Relaxed point defects in Zr5Ti4N10 (P-1)

Each is one defect in a periodic cell, named by the atoms that it adds and removes. Nearby atoms may have rearranged, and its site needn't be the most stable one. Unless it was free, the lattice is the bulk crystal's, which may come from another functional.

One interstitial He atom (HeN10Ti4Zr5), relaxed in r2SCAN with the lattice free:
20
Lattice="5.4239 0.0103 -0.0017 3.6324 6.0096 -0.0021 0.8991 1.9725 6.6732" pbc="T T T"
N 2.672 4.003 0.594
N 3.553 1.193 0.686
Zr 6.377 5.251 1.202
Ti 1.736 2.148 1.255
N 5.491 3.262 1.947
N 4.612 6.396 2.047
Ti 4.529 1.374 2.53
Zr 3.662 4.457 2.537
N 2.761 2.446 3.229
N 7.288 5.576 3.288
Zr 6.387 3.564 3.982
Ti 5.519 6.648 3.987
N 5.436 1.626 4.468
N 4.557 4.76 4.57
Zr 3.671 2.771 5.316
Ti 8.313 5.875 5.262
N 6.495 6.83 5.831
N 7.377 4.02 5.924
He 0.943 1.991 6.595
Zr 5.474 4.998 6.595
